Relaxed structures from a DFT study of benzene adsorbed on W(110), with half a layer of O in threefold hollows (2×1)

They can include metastable forms and reference structures, such as a clean host or a free molecule. Learned potentials proposed many of the starting structures, and made any amorphous part.

A slab (C6H6O8W64), relaxed in r2SCAN+rVV10 with the first 32 atoms held:
84
Lattice="10.9511 0 0 -3.6504 10.3248 0 0 0 29" pbc="T T F"
W 0.913 1.291 5
W 3.65 1.291 5
W 6.388 1.291 5
W 9.126 1.291 5
W 0 3.872 5
W 2.738 3.872 5
W 5.476 3.872 5
W 8.213 3.872 5
W -0.913 6.453 5
W 1.825 6.453 5
W 4.563 6.453 5
W 7.301 6.453 5
W -1.825 9.034 5
W 0.913 9.034 5
W 3.65 9.034 5
W 6.388 9.034 5
W 0 0 7.235
W 2.738 0 7.235
W 5.476 0 7.235
W 8.213 0 7.235
W -0.913 2.581 7.235
W 1.825 2.581 7.235
W 4.563 2.581 7.235
W 7.301 2.581 7.235
W -1.825 5.162 7.235
W 0.913 5.162 7.235
W 3.65 5.162 7.235
W 6.388 5.162 7.235
W -2.738 7.744 7.235
W 0 7.744 7.235
W 2.738 7.744 7.235
W 5.476 7.744 7.235
W 0.905 1.301 9.5
W 3.632 1.302 9.462
W 6.377 1.301 9.501
W 9.106 1.301 9.458
W -0.006 3.881 9.498
W 2.72 3.884 9.466
W 5.464 3.882 9.501
W 8.195 3.882 9.458
W -0.92 6.462 9.499
W 1.809 6.463 9.463
W 4.553 6.462 9.502
W 7.283 6.464 9.459
W -1.834 9.043 9.499
W 0.895 9.045 9.46
W 3.641 9.044 9.499
W 6.371 9.048 9.458
W 5.378 0.081 11.667
W 10.85 0.082 11.661
W 1.84 2.555 11.72
W 7.316 2.554 11.715
W 4.466 2.661 11.662
W 9.932 2.656 11.655
W 0.926 5.137 11.723
W 6.407 5.138 11.71
W 3.547 5.241 11.679
W 9.024 5.247 11.66
W 0.017 7.718 11.717
W 5.495 7.724 11.711
W 2.64 7.831 11.66
W 8.119 7.827 11.66
W -0.897 10.299 11.716
W 4.576 10.3 11.716
O 0.406 3.482 12.839
O 1.334 0.902 12.857
O 6.808 0.906 12.863
O 5.907 3.486 12.861
O -0.495 6.068 12.859
O 5.013 6.088 12.855
O -1.401 8.649 12.86
O 4.075 8.647 12.861
H 4.62 4.455 14.694
C 3.578 4.311 14.948
H 3.113 6.409 14.884
H 3.76 2.174 15.112
C 2.726 5.41 15.058
C 3.094 3.027 15.194
C 1.397 5.224 15.437
H 0.733 6.075 15.524
C 1.767 2.845 15.569
H 1.388 1.846 15.749
C 0.925 3.945 15.699
H -0.111 3.801 15.985

A slab (C6H6O8W64), relaxed in r2SCAN+rVV10 with the first 32 atoms held:
84
Lattice="10.9511 0 0 -3.6504 10.3248 0 0 0 29" pbc="T T F"
W 0.913 1.291 5
W 3.65 1.291 5
W 6.388 1.291 5
W 9.126 1.291 5
W 0 3.872 5
W 2.738 3.872 5
W 5.476 3.872 5
W 8.213 3.872 5
W -0.913 6.453 5
W 1.825 6.453 5
W 4.563 6.453 5
W 7.301 6.453 5
W -1.825 9.034 5
W 0.913 9.034 5
W 3.65 9.034 5
W 6.388 9.034 5
W 0 0 7.235
W 2.738 0 7.235
W 5.476 0 7.235
W 8.213 0 7.235
W -0.913 2.581 7.235
W 1.825 2.581 7.235
W 4.563 2.581 7.235
W 7.301 2.581 7.235
W -1.825 5.162 7.235
W 0.913 5.162 7.235
W 3.65 5.162 7.235
W 6.388 5.162 7.235
W -2.738 7.744 7.235
W 0 7.744 7.235
W 2.738 7.744 7.235
W 5.476 7.744 7.235
W 0.903 1.3 9.499
W 3.632 1.302 9.46
W 6.379 1.301 9.499
W 9.109 1.305 9.458
W -0.008 3.882 9.5
W 2.719 3.883 9.461
W 5.464 3.882 9.501
W 8.194 3.882 9.459
W -0.919 6.463 9.498
W 1.807 6.466 9.466
W 4.551 6.464 9.501
W 7.282 6.463 9.458
W -1.833 9.043 9.498
W 0.896 9.045 9.463
W 3.64 9.043 9.502
W 6.37 9.046 9.459
W 5.377 0.089 11.659
W 10.856 0.085 11.66
W 1.841 2.557 11.716
W 7.314 2.557 11.717
W 4.465 2.664 11.668
W 9.938 2.664 11.662
W 0.927 5.138 11.719
W 6.403 5.135 11.716
W 3.554 5.242 11.66
W 9.019 5.239 11.655
W 0.011 7.719 11.723
W 5.495 7.719 11.71
W 2.633 7.822 11.682
W 8.11 7.829 11.66
W -0.896 10.301 11.715
W 4.582 10.305 11.711
O -0.507 6.067 12.84
O 1.337 0.907 12.86
O 6.814 0.903 12.86
O 0.421 3.487 12.86
O 5.896 3.487 12.863
O 4.991 6.067 12.862
O -1.411 8.652 12.856
O 4.104 8.668 12.855
H 3.608 6.967 14.689
H 2.327 9.082 14.779
C 2.556 6.95 14.942
C 1.831 8.141 14.991
H 2.496 4.817 15.217
C 1.931 5.743 15.253
C 0.488 8.123 15.368
H -0.077 9.046 15.407
C 0.593 5.729 15.626
C -0.125 6.919 15.69
H 0.107 4.788 15.855
H -1.171 6.904 15.971

A slab (C6H6O8W64), relaxed in r2SCAN+rVV10 with the first 32 atoms held:
84
Lattice="10.9511 0 0 -3.6504 10.3248 0 0 0 29" pbc="T T F"
W 0.913 1.291 5
W 3.65 1.291 5
W 6.388 1.291 5
W 9.126 1.291 5
W 0 3.872 5
W 2.738 3.872 5
W 5.476 3.872 5
W 8.213 3.872 5
W -0.913 6.453 5
W 1.825 6.453 5
W 4.563 6.453 5
W 7.301 6.453 5
W -1.825 9.034 5
W 0.913 9.034 5
W 3.65 9.034 5
W 6.388 9.034 5
W 0 0 7.235
W 2.738 0 7.235
W 5.476 0 7.235
W 8.213 0 7.235
W -0.913 2.581 7.235
W 1.825 2.581 7.235
W 4.563 2.581 7.235
W 7.301 2.581 7.235
W -1.825 5.162 7.235
W 0.913 5.162 7.235
W 3.65 5.162 7.235
W 6.388 5.162 7.235
W -2.738 7.744 7.235
W 0 7.744 7.235
W 2.738 7.744 7.235
W 5.476 7.744 7.235
W 0.905 1.301 9.5
W 3.632 1.302 9.461
W 6.377 1.301 9.501
W 9.107 1.301 9.459
W -0.007 3.882 9.498
W 2.72 3.885 9.466
W 5.464 3.883 9.501
W 8.195 3.882 9.458
W -0.921 6.462 9.498
W 1.809 6.464 9.463
W 4.553 6.462 9.502
W 7.283 6.465 9.459
W -1.835 9.044 9.499
W 0.894 9.046 9.46
W 3.641 9.044 9.499
W 6.371 9.049 9.458
W 5.377 0.083 11.668
W 10.851 0.084 11.662
W 1.84 2.557 11.719
W 7.315 2.554 11.717
W 4.466 2.661 11.659
W 9.932 2.658 11.656
W 0.924 5.139 11.723
W 6.408 5.137 11.71
W 3.546 5.241 11.682
W 9.022 5.247 11.659
W 0.016 7.721 11.714
W 5.494 7.723 11.71
W 2.639 7.832 11.659
W 8.118 7.829 11.659
W -0.897 10.301 11.716
W 4.576 10.3 11.717
O 0.407 3.487 12.841
O 1.334 0.907 12.86
O 6.808 0.906 12.863
O 5.902 3.486 12.862
O -0.499 6.072 12.855
O 5.018 6.086 12.855
O 4.076 8.647 12.861
O -1.401 8.651 12.859
H 4.494 4.367 14.698
H 3.29 6.529 14.755
C 3.442 4.393 14.95
C 2.76 5.611 14.978
H 3.303 2.269 15.26
C 2.773 3.215 15.28
C 1.416 5.647 15.351
H 0.885 6.591 15.373
C 1.434 3.256 15.65
C 0.758 4.472 15.689
H 0.913 2.338 15.894
H -0.289 4.5 15.965

A slab (C6H6O8W64), relaxed in r2SCAN+rVV10 with the first 32 atoms held:
84
Lattice="10.9511 0 0 -3.6504 10.3248 0 0 0 29" pbc="T T F"
W 0.913 1.291 5
W 3.65 1.291 5
W 6.388 1.291 5
W 9.126 1.291 5
W 0 3.872 5
W 2.738 3.872 5
W 5.476 3.872 5
W 8.213 3.872 5
W -0.913 6.453 5
W 1.825 6.453 5
W 4.563 6.453 5
W 7.301 6.453 5
W -1.825 9.034 5
W 0.913 9.034 5
W 3.65 9.034 5
W 6.388 9.034 5
W 0 0 7.235
W 2.738 0 7.235
W 5.476 0 7.235
W 8.213 0 7.235
W -0.913 2.581 7.235
W 1.825 2.581 7.235
W 4.563 2.581 7.235
W 7.301 2.581 7.235
W -1.825 5.162 7.235
W 0.913 5.162 7.235
W 3.65 5.162 7.235
W 6.388 5.162 7.235
W -2.738 7.744 7.235
W 0 7.744 7.235
W 2.738 7.744 7.235
W 5.476 7.744 7.235
W 0.903 1.3 9.499
W 3.633 1.302 9.46
W 6.378 1.3 9.5
W 9.109 1.304 9.459
W -0.009 3.881 9.498
W 2.72 3.882 9.46
W 5.465 3.882 9.5
W 8.195 3.884 9.46
W -0.922 6.463 9.499
W 1.808 6.465 9.462
W 4.551 6.464 9.5
W 7.282 6.463 9.46
W -1.834 9.043 9.498
W 0.896 9.045 9.464
W 3.639 9.043 9.502
W 6.37 9.045 9.46
W 5.376 0.087 11.664
W 10.854 0.084 11.661
W 1.842 2.556 11.716
W 7.317 2.559 11.716
W 4.465 2.664 11.666
W 9.941 2.667 11.663
W 0.925 5.137 11.708
W 6.403 5.137 11.717
W 3.552 5.243 11.66
W 9.023 5.243 11.663
W 0.012 7.72 11.716
W 5.494 7.716 11.713
W 2.635 7.819 11.681
W 8.111 7.828 11.662
W -0.898 10.3 11.715
W 4.58 10.303 11.711
O 4.084 8.66 12.845
O 1.337 0.907 12.859
O 6.818 0.911 12.857
O 0.426 3.49 12.858
O 5.897 3.487 12.862
O -0.491 6.062 12.856
O 4.986 6.069 12.858
O -1.405 8.651 12.86
H 0.165 7.857 14.631
H 1.548 5.817 14.85
C 1.206 7.94 14.922
C 1.983 6.788 15.063
H 1.139 10.081 15.125
C 1.746 9.188 15.23
C 3.293 6.887 15.519
H 3.899 5.995 15.624
C 3.056 9.283 15.681
C 3.827 8.133 15.828
H 3.481 10.254 15.906
H 4.851 8.21 16.174

A slab (C6H6O8W64), relaxed in rev-vdW-DF2 with the first 32 atoms held:
84
Lattice="10.9873 0 0 -3.6624 10.3589 0 0 0 29.0957" pbc="T T F"
W 0.916 1.295 5.017
W 3.662 1.295 5.017
W 6.409 1.295 5.017
W 9.156 1.295 5.017
W 0 3.885 5.017
W 2.747 3.885 5.017
W 5.494 3.885 5.017
W 8.24 3.885 5.017
W -0.916 6.474 5.017
W 1.831 6.474 5.017
W 4.578 6.474 5.017
W 7.325 6.474 5.017
W -1.831 9.064 5.017
W 0.916 9.064 5.017
W 3.662 9.064 5.017
W 6.409 9.064 5.017
W 0 0 7.259
W 2.747 0 7.259
W 5.494 0 7.259
W 8.24 0 7.259
W -0.916 2.59 7.259
W 1.831 2.59 7.259
W 4.578 2.59 7.259
W 7.325 2.59 7.259
W -1.831 5.179 7.259
W 0.916 5.179 7.259
W 3.662 5.179 7.259
W 6.409 5.179 7.259
W -2.747 7.77 7.259
W 0 7.77 7.259
W 2.747 7.77 7.259
W 5.494 7.77 7.259
W 0.905 1.305 9.528
W 3.644 1.308 9.489
W 6.399 1.305 9.528
W 9.138 1.31 9.487
W -0.009 3.895 9.529
W 2.728 3.897 9.49
W 5.481 3.895 9.529
W 8.22 3.897 9.487
W -0.924 6.484 9.527
W 1.813 6.488 9.493
W 4.566 6.485 9.529
W 7.306 6.486 9.487
W -1.841 9.073 9.528
W 0.898 9.076 9.492
W 3.651 9.073 9.531
W 6.39 9.078 9.488
W 5.391 0.094 11.698
W 10.887 0.092 11.698
W 1.841 2.569 11.748
W 7.332 2.57 11.748
W 4.475 2.679 11.704
W 9.966 2.679 11.699
W 6.418 5.158 11.747
W 3.56 5.266 11.698
W 9.045 5.262 11.693
W 5.506 7.75 11.742
W 2.639 7.856 11.714
W 8.133 7.861 11.698
W -0.905 10.339 11.748
W 4.591 10.344 11.743
W 0.924 5.159 11.75
W 0.007 7.749 11.753
O 1.343 0.914 12.904
O 6.837 0.912 12.905
O 0.424 3.501 12.902
O 5.917 3.504 12.907
O -0.506 6.09 12.884
O 5.01 6.093 12.905
O -1.41 8.684 12.903
O 4.112 8.702 12.898
H 3.702 7.079 14.804
H 2.196 9.052 14.984
C 2.651 6.941 15.058
H 2.822 4.793 15.232
C 1.802 8.049 15.161
C 2.156 5.656 15.308
C 0.464 7.871 15.533
H -0.2 8.733 15.612
C 0.821 5.482 15.676
C -0.02 6.59 15.795
H 0.433 4.478 15.859
H -1.066 6.452 16.075

A slab (C6H6O8W64), relaxed in vdW-DF2 with the first 32 atoms held:
84
Lattice="11.2424 0 0 -3.7475 10.5994 0 0 0 29.7714" pbc="T T F"
W 0.937 1.325 5.133
W 3.747 1.325 5.133
W 6.558 1.325 5.133
W 9.369 1.325 5.133
W 0 3.975 5.133
W 2.811 3.975 5.133
W 5.622 3.975 5.133
W 8.431 3.975 5.133
W -0.937 6.625 5.133
W 1.873 6.625 5.133
W 4.684 6.625 5.133
W 7.495 6.625 5.133
W -1.874 9.274 5.133
W 0.937 9.274 5.133
W 3.747 9.274 5.133
W 6.558 9.274 5.133
W 0 0 7.428
W 2.811 0 7.428
W 5.622 0 7.428
W 8.431 0 7.428
W -0.937 2.65 7.428
W 1.873 2.65 7.428
W 4.684 2.65 7.428
W 7.495 2.65 7.428
W -1.874 5.299 7.428
W 0.937 5.299 7.428
W 3.747 5.299 7.428
W 6.558 5.299 7.428
W -2.811 7.95 7.428
W 0 7.95 7.428
W 2.811 7.95 7.428
W 5.622 7.95 7.428
W 3.728 1.338 9.711
W 9.35 1.34 9.71
W 2.791 3.988 9.712
W 8.411 3.987 9.71
W 1.855 6.639 9.713
W 7.475 6.637 9.71
W 0.918 9.288 9.712
W 6.539 9.288 9.711
W 0.929 1.335 9.754
W 6.55 1.335 9.753
W -0.007 3.985 9.754
W 5.612 3.985 9.755
W -0.943 6.635 9.752
W 4.675 6.635 9.754
W -1.882 9.284 9.753
W 3.739 9.284 9.754
W 5.506 0.095 11.973
W 11.129 0.092 11.973
W 1.903 2.62 12.027
W 7.522 2.62 12.027
W 4.569 2.741 11.977
W 10.188 2.741 11.975
W 0.966 5.269 12.027
W 6.586 5.269 12.028
W 3.633 5.389 11.972
W 9.248 5.385 11.97
W 0.027 7.919 12.027
W 5.653 7.92 12.023
W 2.692 8.04 11.977
W 8.314 8.043 11.974
W -0.907 10.569 12.026
W 4.716 10.573 12.023
O 1.378 0.923 13.183
O 6.998 0.92 13.184
O 0.439 3.573 13.183
O 6.058 3.572 13.186
O -0.509 6.221 13.166
O 5.124 6.223 13.185
O -1.436 8.873 13.182
O 4.205 8.884 13.177
H 3.813 7.218 15.402
H 2.449 9.291 15.488
C 2.755 7.16 15.619
C 1.981 8.33 15.664
H 2.751 5.012 15.825
C 2.153 5.915 15.856
C 0.61 8.253 15.95
H 0.01 9.155 15.979
C 0.784 5.841 16.139
C 0.014 7.01 16.189
H 0.318 4.877 16.306
H -1.047 6.95 16.395
